Relaxed surfaces of IrSiSe (P21/c)

Miller indices refer to the conventional cell with roughly a = 6.0 Å, b = 6.0 Å, c = 6.0 Å, beta = 112.5°. A slab's termination, or an adsorbate's site, needn't be the most stable one. Unless it was free, the lattice is the bulk crystal's, which may come from another functional.

A (100) slab (8 Ir, 8 Se and 8 Si atoms), relaxed in r2SCAN:
24
Lattice="6.0577 0 0 0 6.1149 0 0 0 23.7655" pbc="T T F"
Se 3.65 2.004 7.084
Se 5.437 5.062 7.084
Ir 0.006 2.791 7.915
Ir 3.022 5.848 7.915
Si 0.829 0.522 8.195
Si 2.199 3.58 8.195
Si 3.862 0.313 9.958
Si 5.225 3.37 9.958
Ir 5.995 1.177 10.314
Ir 3.092 4.235 10.314
Se 2.325 1.875 10.979
Se 0.703 4.933 10.979
Se 5.354 1.182 12.786
Se 3.732 4.239 12.786
Ir 2.966 1.88 13.451
Ir 0.063 4.938 13.451
Si 0.833 2.744 13.808
Si 2.196 5.802 13.808
Si 3.858 2.535 15.57
Si 5.228 5.593 15.57
Ir 3.035 0.267 15.851
Ir 6.051 3.324 15.851
Se 0.621 1.053 16.681
Se 2.408 4.11 16.681
